Relaxed point defects in BeAsGaTe (R3m)

Each is one defect in a periodic cell, named by the atoms that it adds and removes. Nearby atoms may have rearranged, and its site needn't be the most stable one. Unless it was free, the lattice is the bulk crystal's, which may come from another functional.

One interstitial H atom (As12Be12Ga12HTe12, charge +1), loosely relaxed in r2SCAN+rVV10:
49
Lattice="-7.9851 2.3051 -6.5138 -1.9963 -8.0679 -6.5138 -9.9814 1.1526 6.5138" pbc="T T T"
Be -10.008 -5.76 -12.992
As -10.023 -5.735 -10.767
Ga -10.021 -3.437 -9.97
Te -13.97 -3.416 -7.351
Te -4.017 -6.896 -7.302
Te -10.016 -3.436 -7.315
Te -6.019 -3.413 -7.279
Te -8.03 0.018 -7.31
Be -15.986 -4.585 -6.965
Be -11.999 -4.608 -6.503
Be -8.023 -4.575 -6.48
Be -4.011 -4.58 -6.488
Be -10.02 -1.134 -6.484
Be -6.039 -1.104 -6.466
H -16.229 -4.584 -5.365
As -12.007 -4.575 -4.277
As -8.014 -4.58 -4.256
As -4.017 -4.585 -4.263
As -18.023 -1.125 -4.26
As -13.997 -1.135 -4.269
As -10.017 -1.135 -4.259
As -12.002 2.326 -4.259
As -6.022 -1.13 -4.243
As -16.016 -4.581 -3.833
Ga -10.012 -5.738 -3.518
Ga -6.011 -5.736 -3.514
Ga -12.002 -2.277 -3.465
Ga -8.022 -2.279 -3.471
Ga -4.032 -2.289 -3.456
Ga -14 1.174 -3.511
Ga -10.015 1.166 -3.477
Ga -13.906 -5.807 -3.443
Ga -16.011 -2.151 -3.409
Ga -6.129 1.123 -3.365
Te -10.047 -5.719 -0.843
Te -12.006 -2.285 -0.806
Te -8.02 -2.277 -0.808
Te -4.028 -2.287 -0.8
Te -14.003 1.135 -0.832
Te -10.01 1.167 -0.811
Te -6.038 1.168 -0.739
Be -10 -3.419 0.023
Be -6.034 -3.419 0.018
Be -11.987 0.019 0.022
Be -8.035 0.012 0.049
Be -4.02 0.012 0.029
As -12.018 -0.006 2.25
As -8.031 0.012 2.269
Ga -10.016 -1.131 3.058

One interstitial H atom (As12Be12Ga12HTe12, charge -1), loosely relaxed in r2SCAN+rVV10:
49
Lattice="-7.9851 2.3051 -6.5138 -1.9963 -8.0679 -6.5138 -9.9814 1.1526 6.5138" pbc="T T T"
As -10.022 -5.786 -10.805
Ga -10.026 -3.484 -10.008
Te -6.171 -3.58 -7.429
Te -4.024 -6.877 -7.297
Te -14.022 -3.471 -7.312
Te -10.049 -3.462 -7.317
Te -7.953 -0.063 -7.296
Be -8.097 -4.678 -6.481
Be -16.02 -4.638 -6.498
Be -12.02 -4.609 -6.48
Be -14 -1.167 -6.477
Be -9.949 -1.146 -6.482
As -16.001 -4.668 -4.274
As -12.03 -4.641 -4.252
As -8.04 -4.639 -4.254
As -18.025 -1.157 -4.271
As -14.017 -1.178 -4.254
As -12.003 2.301 -4.254
As -4.046 -4.591 -4.168
As -10.002 -1.179 -4.248
As -6 -1.206 -4.16
Ga -10.027 -5.79 -3.459
Ga -6.032 -5.775 -3.464
Ga -16.03 -2.347 -3.545
Ga -12.008 -2.331 -3.488
Ga -8.017 -2.334 -3.457
Ga -14.004 1.142 -3.492
Ga -10.004 1.137 -3.471
Ga -6.036 1.129 -3.486
Ga -14.009 -5.81 -3.396
Ga -3.994 -2.309 -3.319
Te -10.044 -5.806 -0.795
Te -11.956 -2.262 -0.837
Te -8.031 -2.348 -0.793
Te -6.023 1.092 -0.798
Te -13.925 1.157 -0.846
Te -9.953 1.164 -0.804
Te -3.998 -2.314 -0.693
Be -10.039 -3.495 0.021
Be -0.106 -0.069 -0.029
Be -11.923 0.033 0.013
Be -8.003 -0.043 0.036
Be -3.964 0.015 0.026
Be -14.088 -2.596 0.293
Be -15.344 -0.492 0.267
H -14.129 -1.207 0.657
As -12.008 -0.021 2.262
As -8.033 -0.032 2.264
Ga -10.033 -1.164 3.118

One interstitial H atom (As12Be12Ga12HTe12, atomic moments summing to 0.5 μB), loosely relaxed in r2SCAN+rVV10:
49
Lattice="-7.9851 2.3051 -6.5138 -1.9963 -8.0679 -6.5138 -9.9814 1.1526 6.5138" pbc="T T T"
As -10.416 -5.562 -10.905
H -8.981 -6.04 -10.09
Ga -10.06 -3.357 -9.971
Te -4.032 -6.896 -7.35
Te -13.974 -3.457 -7.301
Te -9.982 -3.471 -7.307
Te -6.012 -3.446 -7.3
Te -8.019 0 -7.297
Be -2.055 -8.051 -6.545
Be -15.966 -4.615 -6.483
Be -11.976 -4.61 -6.47
Be -7.983 -4.616 -6.452
Be -4.014 -4.596 -6.477
Be -13.986 -1.156 -6.458
Be -10 -1.163 -6.46
Be -6.013 -1.136 -6.459
As -15.861 -4.6 -4.265
As -11.929 -4.605 -4.245
As -7.981 -4.599 -4.223
As -4.041 -4.531 -4.249
As -17.986 -1.174 -4.232
As -10.014 -1.163 -4.231
As -13.997 -1.148 -4.232
As -6.034 -1.132 -4.232
As -12.038 2.298 -4.193
Ga -13.903 -5.755 -3.484
Ga -5.982 -5.753 -3.453
Ga -15.976 -2.311 -3.45
Ga -12.004 -2.309 -3.452
Ga -9.96 -5.762 -3.441
Ga -8.012 -2.293 -3.428
Ga -4.035 -2.258 -3.441
Ga -10.095 1.115 -3.402
Ga -14.035 1.157 -3.445
Ga -5.696 1.071 -3.297
Te -10.001 -5.775 -0.764
Te -11.995 -2.308 -0.783
Te -8.003 -2.312 -0.77
Te -4.008 -2.306 -0.768
Te -13.997 1.144 -0.772
Te -9.986 1.142 -0.762
Te -5.966 1.112 -0.661
Be -10.002 -3.464 0.053
Be -11.995 -0.005 0.056
Be -7.999 -0.019 0.076
Be -3.972 -0.021 0.107
As -12.005 0 2.28
As -8.042 -0.004 2.298
Ga -10.024 -1.167 3.069
